Relaxed structures from a DFT study of Co on Ir's site at the 1/2⟨110⟩ 60° dislocation in Ir (Fm-3m)

They can include metastable forms and reference structures, such as a clean host or a free molecule. Learned potentials proposed many of the starting structures, and made any amorphous part.

The defect in the dipole's cell (CoIr629, net moment 0.7 μB), relaxed in PBEsol with the first 417 atoms held:
630
Lattice="41.2196 0 -0.6772 1.2199 26.5685 0.7014 0 0 8.1259" pbc="T T T"
Ir 34.02 0.874 -0.262
Ir 29.19 1.041 -0.292
Ir 24.336 1.26 -0.314
Ir 38.848 0.854 -0.192
Ir 35.643 3.057 -0.193
Ir 30.854 3.17 -0.224
Ir 26.027 3.374 -0.24
Ir 32.51 5.323 -0.163
Ir 27.737 5.492 -0.171
Ir 22.82 5.698 -0.175
Ir 40.429 3.069 -0.131
Ir 37.247 5.254 -0.142
Ir 24.94 7.872 -0.109
Ir 20.484 8.04 -0.073
Ir 26.536 10.019 -0.053
Ir 16.011 7.983 0.024
Ir 21.998 10.23 -0.01
Ir 23.564 12.403 0.025
Ir 17.475 10.246 0.074
Ir 19.005 12.484 0.07
Ir 15.953 14.682 0.139
Ir 20.551 14.695 0.09
Ir 22.118 16.889 0.12
Ir 12.946 10.178 0.213
Ir 14.444 12.432 0.158
Ir 11.351 14.57 0.23
Ir 23.715 19.074 0.159
Ir 25.382 21.24 0.206
Ir 11.497 7.925 0.259
Ir 9.859 12.287 0.304
Ir 27.056 23.379 0.269
Ir 28.732 25.497 0.338
Ir 23.893 25.694 0.313
Ir 8.376 9.992 0.387
Ir 5.27 12.09 0.448
Ir 6.76 14.384 0.36
Ir 2.274 7.549 0.544
Ir 6.922 7.704 0.468
Ir 3.773 9.811 0.503
Ir 2.463 0.949 0.604
Ir 3.997 3.19 0.607
Ir 0.762 5.301 0.563
Ir 5.506 5.436 0.586
Ir 7.292 1.122 0.678
Ir 8.803 3.365 0.669
Ir 10.305 5.602 0.677
Ir 12.145 1.304 0.775
Ir 17.028 1.386 0.948
Ir 13.699 3.519 0.879
Ir 21.9 1.357 1.022
Ir 18.641 3.585 1.041
Ir 36.431 0.846 1.119
Ir 31.609 0.943 1.074
Ir 26.766 1.15 1.052
Ir 33.252 3.097 1.143
Ir 28.447 3.265 1.122
Ir 23.597 3.489 1.104
Ir 15.245 5.711 1.092
Ir 38.034 3.048 1.187
Ir 34.88 5.274 1.2
Ir 39.614 5.263 1.228
Ir 30.131 5.398 1.186
Ir 25.317 5.599 1.183
Ir 20.22 5.746 1.175
Ir 27.206 7.746 1.238
Ir 18.258 8.008 1.315
Ir 22.705 7.995 1.259
Ir 24.265 10.141 1.319
Ir 2.131 25.277 1.271
Ir 19.733 10.259 1.379
Ir 21.284 12.469 1.398
Ir 22.851 14.649 1.43
Ir 5.482 23.209 1.39
Ir 6.988 25.452 1.382
Ir 13.752 7.978 1.495
Ir 15.216 10.219 1.49
Ir 16.726 12.467 1.462
Ir 13.652 14.636 1.533
Ir 18.251 14.704 1.465
Ir 24.428 16.827 1.468
Ir 15.171 16.891 1.512
Ir 19.802 16.921 1.481
Ir 12.038 19.034 1.535
Ir 16.707 19.131 1.51
Ir 21.382 19.122 1.511
Ir 8.789 21.141 1.481
Ir 13.537 21.285 1.504
Ir 18.272 21.353 1.531
Ir 10.291 23.387 1.456
Ir 15.081 23.522 1.514
Ir 11.82 25.629 1.454
Ir 12.154 12.372 1.579
Ir 9.054 14.484 1.645
Ir 10.546 16.768 1.584
Ir 7.398 18.868 1.626
Ir 23.007 21.306 1.554
Ir 24.653 23.467 1.613
Ir 19.867 23.557 1.579
Ir 16.652 25.742 1.564
Ir 21.483 25.749 1.647
Ir 9.222 7.81 1.74
Ir 10.664 10.097 1.656
Ir 7.565 12.187 1.735
Ir 5.95 16.577 1.71
Ir 26.309 25.604 1.682
Ir 6.079 9.893 1.807
Ir 0.049 0.886 1.904
Ir 1.602 3.119 1.934
Ir 3.131 5.362 1.928
Ir 4.603 7.618 1.871
Ir 4.875 1.031 1.997
Ir 6.399 3.274 1.99
Ir 7.892 5.521 1.958
Ir 9.719 1.218 2.072
Ir 11.224 3.461 2.081
Ir 14.583 1.353 2.225
Ir 19.468 1.397 2.347
Ir 16.165 3.555 2.34
Ir 12.782 5.647 2.277
Ir 34.02 0.874 2.447
Ir 29.19 1.041 2.416
Ir 24.336 1.26 2.395
Ir 21.138 3.581 2.435
Ir 38.848 0.854 2.517
Ir 35.643 3.057 2.515
Ir 30.854 3.17 2.485
Ir 26.027 3.374 2.469
Ir 32.51 5.323 2.546
Ir 27.737 5.492 2.538
Ir 17.706 5.741 2.507
Ir 22.82 5.698 2.534
Ir 40.429 3.069 2.577
Ir 37.247 5.254 2.567
Ir 24.94 7.872 2.6
Ir 20.484 8.04 2.636
Ir 16.011 7.983 2.732
Ir 26.536 10.019 2.656
Ir 21.998 10.23 2.698
Ir 23.564 12.403 2.733
Ir 4.559 25.355 2.693
Ir 17.475 10.246 2.783
Ir 19.005 12.484 2.778
Ir 15.953 14.682 2.848
Ir 20.551 14.695 2.799
Ir 17.486 16.921 2.847
Ir 22.118 16.889 2.828
Ir 6.395 21.055 2.807
Ir 11.166 21.22 2.848
Ir 7.888 23.301 2.78
Ir 12.688 23.464 2.837
Ir 9.407 25.544 2.772
Ir 12.946 10.178 2.922
Ir 14.444 12.432 2.867
Ir 11.351 14.57 2.938
Ir 12.857 16.839 2.896
Ir 9.711 18.96 2.923
Ir 14.371 19.093 2.871
Ir 19.045 19.142 2.863
Ir 23.715 19.074 2.867
Ir 25.382 21.24 2.915
Ir 15.905 21.333 2.87
Ir 20.639 21.343 2.898
Ir 17.475 23.554 2.904
Ir 14.233 25.7 2.857
Ir 11.497 7.925 2.968
Ir 9.859 12.287 3.013
Ir 8.244 16.68 2.993
Ir 27.056 23.379 2.977
Ir 22.258 23.529 2.953
Ir 28.732 25.497 3.046
Ir 23.893 25.694 3.022
Ir 19.07 25.762 2.969
Ir 8.376 9.992 3.096
Ir 6.76 14.384 3.069
Ir 6.922 7.704 3.177
Ir 3.773 9.811 3.212
Ir 5.27 12.09 3.156
Ir 2.463 0.949 3.312
Ir 3.997 3.19 3.316
Ir 0.762 5.301 3.272
Ir 5.506 5.436 3.295
Ir 2.274 7.549 3.253
Ir 7.292 1.122 3.386
Ir 8.803 3.365 3.377
Ir 10.305 5.602 3.386
Ir 12.145 1.304 3.484
Ir 13.699 3.519 3.587
Ir 17.028 1.386 3.657
Ir 21.9 1.357 3.731
Ir 18.641 3.585 3.749
Ir 36.431 0.846 3.828
Ir 31.609 0.943 3.783
Ir 26.766 1.15 3.761
Ir 28.447 3.265 3.831
Ir 23.597 3.489 3.813
Ir 15.245 5.711 3.801
Ir 38.034 3.048 3.895
Ir 33.252 3.097 3.852
Ir 34.88 5.274 3.908
Ir 39.614 5.263 3.937
Ir 30.131 5.398 3.894
Ir 25.317 5.599 3.892
Ir 20.22 5.746 3.883
Ir 27.206 7.746 3.947
Ir 18.258 8.008 4.023
Ir 22.705 7.995 3.968
Ir 24.265 10.141 4.028
Ir 2.131 25.277 3.98
Ir 19.733 10.259 4.088
Ir 21.284 12.469 4.106
Ir 22.851 14.649 4.139
Ir 5.482 23.209 4.098
Ir 6.988 25.452 4.091
Ir 13.752 7.978 4.203
Ir 15.216 10.219 4.199
Ir 16.726 12.467 4.17
Ir 13.652 14.636 4.241
Ir 18.251 14.704 4.174
Ir 24.428 16.827 4.177
Ir 15.171 16.891 4.221
Ir 19.802 16.921 4.19
Ir 12.038 19.034 4.244
Ir 16.707 19.132 4.218
Ir 21.382 19.122 4.219
Ir 8.789 21.141 4.19
Ir 13.537 21.285 4.213
Ir 18.272 21.353 4.239
Ir 10.291 23.387 4.164
Ir 15.081 23.522 4.222
Ir 11.82 25.629 4.163
Ir 12.154 12.372 4.288
Ir 10.546 16.768 4.292
Ir 7.398 18.868 4.335
Ir 23.007 21.306 4.263
Ir 24.653 23.467 4.322
Ir 19.867 23.557 4.287
Ir 16.652 25.742 4.273
Ir 9.222 7.81 4.449
Ir 10.664 10.097 4.365
Ir 7.565 12.187 4.444
Ir 9.054 14.484 4.353
Ir 5.95 16.577 4.419
Ir 26.309 25.604 4.39
Ir 21.483 25.749 4.355
Ir 6.079 9.893 4.516
Ir 0.049 0.886 4.613
Ir 1.602 3.119 4.642
Ir 3.131 5.362 4.637
Ir 4.603 7.618 4.579
Ir 4.875 1.031 4.705
Ir 6.399 3.274 4.699
Ir 7.892 5.521 4.667
Ir 9.719 1.218 4.78
Ir 11.224 3.461 4.79
Ir 14.583 1.353 4.933
Ir 16.165 3.555 5.048
Ir 12.782 5.647 4.985
Ir 29.19 1.041 5.125
Ir 24.336 1.26 5.103
Ir 19.468 1.397 5.056
Ir 21.138 3.581 5.144
Ir 34.02 0.874 5.156
Ir 38.848 0.854 5.226
Ir 35.643 3.057 5.224
Ir 30.854 3.17 5.194
Ir 26.027 3.374 5.178
Ir 27.737 5.492 5.246
Ir 17.706 5.741 5.216
Ir 22.82 5.698 5.243
Ir 40.429 3.069 5.286
Ir 32.51 5.323 5.254
Ir 37.247 5.254 5.275
Ir 24.94 7.872 5.308
Ir 20.484 8.04 5.344
Ir 16.011 7.983 5.441
Ir 26.536 10.019 5.365
Ir 21.998 10.23 5.407
Ir 23.564 12.403 5.442
Ir 4.559 25.355 5.402
Ir 17.475 10.246 5.492
Ir 19.005 12.484 5.487
Ir 20.551 14.695 5.508
Ir 22.118 16.889 5.537
Ir 6.395 21.055 5.516
Ir 7.888 23.301 5.489
Ir 12.688 23.464 5.546
Ir 9.407 25.544 5.481
Ir 12.946 10.178 5.63
Ir 14.444 12.432 5.576
Ir 11.351 14.57 5.647
Ir 15.953 14.682 5.556
Ir 12.857 16.839 5.605
Ir 17.486 16.921 5.556
Ir 9.711 18.96 5.631
Ir 14.371 19.093 5.58
Ir 19.045 19.142 5.572
Ir 23.715 19.074 5.576
Ir 11.166 21.22 5.557
Ir 25.382 21.24 5.623
Ir 15.905 21.333 5.579
Ir 20.639 21.343 5.607
Ir 17.475 23.554 5.613
Ir 14.233 25.7 5.565
Ir 11.497 7.925 5.676
Ir 9.859 12.287 5.722
Ir 8.244 16.68 5.702
Ir 27.056 23.379 5.686
Ir 22.258 23.529 5.662
Ir 23.893 25.694 5.73
Ir 19.07 25.762 5.678
Ir 8.376 9.992 5.804
Ir 6.76 14.384 5.778
Ir 28.732 25.497 5.755
Ir 6.922 7.704 5.885
Ir 3.773 9.811 5.921
Ir 5.27 12.09 5.865
Ir 2.463 0.949 6.021
Ir 3.997 3.19 6.024
Ir 0.762 5.301 5.981
Ir 5.506 5.436 6.003
Ir 2.274 7.549 5.961
Ir 7.292 1.122 6.095
Ir 8.803 3.365 6.086
Ir 10.305 5.602 6.094
Ir 12.145 1.304 6.192
Ir 13.699 3.519 6.296
Ir 17.028 1.386 6.366
Ir 21.9 1.357 6.439
Ir 36.431 0.846 6.537
Ir 31.609 0.943 6.492
Ir 26.766 1.15 6.47
Ir 28.447 3.265 6.539
Ir 23.597 3.489 6.521
Ir 18.641 3.585 6.458
Ir 15.245 5.711 6.509
Ir 38.034 3.048 6.604
Ir 33.252 3.097 6.561
Ir 34.88 5.274 6.617
Ir 39.614 5.263 6.645
Ir 30.131 5.398 6.603
Ir 25.317 5.599 6.6
Ir 20.22 5.746 6.592
Ir 27.206 7.746 6.655
Ir 18.258 8.008 6.732
Ir 22.705 7.995 6.677
Ir 24.265 10.141 6.737
Ir 2.131 25.277 6.689
Ir 19.733 10.259 6.796
Ir 21.284 12.469 6.815
Ir 22.851 14.649 6.848
Ir 5.482 23.209 6.807
Ir 6.988 25.452 6.799
Ir 13.752 7.978 6.912
Ir 15.216 10.219 6.908
Ir 16.726 12.467 6.879
Ir 18.251 14.704 6.882
Ir 24.428 16.827 6.886
Ir 15.171 16.891 6.929
Ir 19.802 16.921 6.899
Ir 16.707 19.132 6.927
Ir 21.382 19.122 6.928
Ir 8.789 21.141 6.899
Ir 13.537 21.285 6.922
Ir 18.272 21.353 6.948
Ir 10.291 23.387 6.873
Ir 15.081 23.522 6.931
Ir 11.82 25.629 6.871
Ir 12.154 12.372 6.997
Ir 13.652 14.636 6.95
Ir 10.546 16.768 7.001
Ir 7.398 18.868 7.043
Ir 12.038 19.034 6.952
Ir 23.007 21.306 6.971
Ir 24.653 23.467 7.03
Ir 19.867 23.557 6.996
Ir 16.652 25.742 6.982
Ir 10.664 10.097 7.074
Ir 9.054 14.484 7.062
Ir 5.95 16.577 7.128
Ir 26.309 25.604 7.099
Ir 21.483 25.749 7.064
Ir 9.222 7.81 7.158
Ir 6.079 9.893 7.224
Ir 7.565 12.187 7.153
Ir 0.049 0.886 7.322
Ir 3.131 5.362 7.346
Ir 4.603 7.618 7.288
Ir 4.875 1.031 7.414
Ir 1.602 3.119 7.351
Ir 6.399 3.274 7.407
Ir 7.892 5.521 7.376
Ir 9.719 1.218 7.489
Ir 11.224 3.461 7.498
Ir 14.583 1.353 7.642
Ir 12.782 5.647 7.694
Ir 19.468 1.397 7.765
Ir 16.165 3.555 7.757
Ir 21.138 3.581 7.852
Ir 17.706 5.741 7.925
Ir 4.559 25.355 8.11
Ir 6.395 21.055 8.225
Ir 7.888 23.301 8.198
Ir 9.407 25.544 8.19
Ir 12.857 16.839 8.313
Ir 17.486 16.921 8.265
Ir 9.711 18.96 8.34
Ir 14.371 19.093 8.289
Ir 19.045 19.142 8.28
Ir 11.166 21.22 8.266
Ir 15.905 21.333 8.287
Ir 20.639 21.343 8.316
Ir 12.688 23.464 8.254
Ir 17.475 23.554 8.321
Ir 14.233 25.7 8.274
Ir 8.244 16.68 8.411
Ir 22.258 23.529 8.371
Ir 19.07 25.762 8.387
Ir 34.148 7.5 -0.119
Ir 38.821 7.469 -0.115
Ir 29.502 7.641 -0.119
Ir 35.734 9.696 -0.085
Ir 40.366 9.703 -0.111
Ir 31.117 9.816 -0.072
Ir 37.289 11.905 -0.064
Ir 38.817 14.134 -0.054
Ir 40.33 16.379 -0.074
Ir 41.8 18.626 -0.057
Ir 32.698 11.993 -0.032
Ir 28.119 12.184 -0.007
Ir 34.278 14.175 0.003
Ir 29.714 14.353 0.037
Co 35.822 16.348 0.03
Ir 25.147 14.571 0.064
Ir 31.299 16.51 0.081
Ir 26.731 16.741 0.107
Ir 32.877 18.649 0.14
Ir 37.293 18.552 0.086
Ir 28.347 18.902 0.157
Ir 35.22 20.862 0.217
Ir 30.176 21.049 0.211
Ir 40.234 20.882 0.269
Ir 36.83 23.011 0.337
Ir 31.898 23.159 0.285
Ir 3.661 16.477 0.445
Ir 38.461 25.212 0.425
Ir 33.594 25.28 0.364
Ir 2.169 14.212 0.516
Ir 41.779 23.073 0.464
Ir 0.669 11.953 0.553
Ir 36.483 7.47 1.238
Ir 41.158 7.497 1.235
Ir 31.819 7.56 1.234
Ir 33.421 9.738 1.276
Ir 38.05 9.683 1.259
Ir 28.819 9.906 1.289
Ir 34.993 11.928 1.306
Ir 39.588 11.915 1.264
Ir 30.403 12.075 1.334
Ir 36.537 14.148 1.319
Ir 41.099 14.161 1.254
Ir 38.049 16.349 1.317
Ir 3.972 20.984 1.347
Ir 25.842 12.3 1.363
Ir 31.991 14.243 1.374
Ir 27.434 14.468 1.406
Ir 33.589 16.4 1.394
Ir 39.542 18.619 1.393
Ir 29.021 16.633 1.451
Ir 35.1 18.553 1.468
Ir 30.629 18.786 1.506
Ir 26.04 19 1.514
Ir 32.634 20.937 1.566
Ir 37.767 20.851 1.585
Ir 27.769 21.151 1.565
Ir 29.471 23.273 1.631
Ir 34.34 23.049 1.658
Ir 39.314 23.038 1.738
Ir 36.027 25.216 1.744
Ir 31.159 25.386 1.703
Ir 4.464 14.287 1.794
Ir 40.906 25.24 1.844
Ir 1.461 9.748 1.895
Ir 2.971 12.012 1.86
Ir 1.38 16.411 1.887
Ir 2.836 18.653 1.85
Ir 1.474 20.935 2.42
Ir 34.148 7.501 2.59
Ir 38.821 7.469 2.594
Ir 29.502 7.641 2.589
Ir 35.734 9.694 2.623
Ir 40.365 9.703 2.598
Ir 31.114 9.811 2.636
Ir 37.289 11.911 2.638
Ir 40.325 16.377 2.625
Ir 41.8 18.626 2.649
Ir 32.694 11.986 2.676
Ir 28.12 12.184 2.702
Ir 38.817 14.135 2.654
Ir 34.27 14.161 2.708
Ir 29.714 14.353 2.745
Ir 35.823 16.349 2.726
Ir 3.045 23.114 2.667
Ir 25.148 14.571 2.773
Ir 31.304 16.51 2.781
Ir 26.732 16.741 2.816
Ir 37.309 18.568 2.794
Ir 32.873 18.651 2.85
Ir 28.348 18.903 2.867
Ir 35.208 20.864 2.925
Ir 30.176 21.048 2.919
Ir 40.235 20.88 2.978
Ir 36.826 23.008 3.046
Ir 31.898 23.159 2.994
Ir 5.104 18.754 3.079
Ir 38.46 25.211 3.134
Ir 33.595 25.279 3.073
Ir 2.168 14.212 3.225
Ir 3.66 16.477 3.154
Ir 41.777 23.072 3.172
Ir 0.669 11.953 3.261
Ir 36.484 7.471 3.946
Ir 41.158 7.497 3.943
Ir 31.818 7.559 3.943
Ir 33.421 9.739 3.984
Ir 38.047 9.693 3.967
Ir 28.818 9.906 3.998
Ir 34.993 11.927 4.016
Ir 39.589 11.915 3.973
Ir 30.402 12.075 4.043
Ir 36.546 14.125 4.042
Ir 41.099 14.161 3.963
Ir 38.079 16.349 4.046
Ir 25.842 12.3 4.071
Ir 31.991 14.242 4.084
Ir 27.435 14.468 4.114
Ir 33.562 16.408 4.122
Ir 39.545 18.615 4.103
Ir 3.973 20.984 4.056
Ir 29.03 16.632 4.16
Ir 35.092 18.566 4.183
Ir 30.629 18.786 4.217
Ir 26.04 19 4.222
Ir 32.63 20.938 4.275
Ir 37.766 20.85 4.292
Ir 27.77 21.152 4.273
Ir 29.471 23.274 4.339
Ir 34.344 23.045 4.367
Ir 39.312 23.037 4.447
Ir 31.16 25.386 4.411
Ir 4.464 14.288 4.503
Ir 36.026 25.215 4.453
Ir 1.46 9.748 4.604
Ir 2.971 12.012 4.569
Ir 1.37 16.411 4.596
Ir 2.834 18.652 4.558
Ir 40.905 25.239 4.553
Ir 1.476 20.936 5.129
Ir 34.148 7.501 5.299
Ir 38.821 7.47 5.301
Ir 29.502 7.641 5.298
Ir 35.734 9.694 5.332
Ir 40.365 9.703 5.305
Ir 31.114 9.811 5.344
Ir 37.29 11.907 5.356
Ir 32.694 11.986 5.386
Ir 28.12 12.184 5.411
Ir 38.819 14.135 5.364
Ir 34.27 14.161 5.423
Ir 40.327 16.378 5.351
Ir 41.801 18.627 5.361
Ir 3.046 23.114 5.376
Ir 29.714 14.353 5.455
Ir 25.148 14.571 5.481
Ir 35.824 16.348 5.454
Ir 31.305 16.511 5.507
Ir 26.732 16.741 5.524
Ir 37.308 18.57 5.51
Ir 32.879 18.65 5.56
Ir 28.347 18.903 5.574
Ir 35.193 20.854 5.646
Ir 30.176 21.048 5.628
Ir 40.234 20.88 5.686
Ir 31.898 23.159 5.702
Ir 5.103 18.754 5.787
Ir 36.823 23.003 5.754
Ir 38.458 25.21 5.842
Ir 33.595 25.28 5.782
Ir 2.168 14.212 5.933
Ir 3.66 16.477 5.862
Ir 41.778 23.072 5.881
Ir 0.669 11.953 5.97
Ir 36.483 7.47 6.655
Ir 41.158 7.497 6.652
Ir 31.818 7.559 6.652
Ir 33.421 9.738 6.693
Ir 38.05 9.683 6.676
Ir 28.819 9.906 6.707
Ir 34.993 11.927 6.727
Ir 39.589 11.915 6.682
Ir 41.1 14.16 6.672
Ir 30.402 12.075 6.751
Ir 25.842 12.3 6.78
Ir 36.54 14.135 6.758
Ir 31.991 14.243 6.794
Ir 27.434 14.468 6.823
Ir 33.591 16.4 6.85
Ir 38.052 16.351 6.775
Ir 39.542 18.618 6.815
Ir 3.973 20.984 6.764
Ir 29.021 16.633 6.868
Ir 35.109 18.531 6.911
Ir 30.629 18.786 6.924
Ir 26.039 19 6.931
Ir 37.765 20.849 7.005
Ir 32.633 20.937 6.984
Ir 27.77 21.151 6.982
Ir 29.471 23.274 7.048
Ir 34.339 23.048 7.076
Ir 31.159 25.386 7.12
Ir 4.464 14.288 7.211
Ir 39.314 23.038 7.155
Ir 36.026 25.215 7.161
Ir 1.46 9.748 7.312
Ir 2.971 12.012 7.277
Ir 1.38 16.411 7.304
Ir 2.836 18.653 7.267
Ir 40.906 25.239 7.261
Ir 1.475 20.935 7.837
Ir 3.045 23.114 8.084
Ir 5.104 18.755 8.496
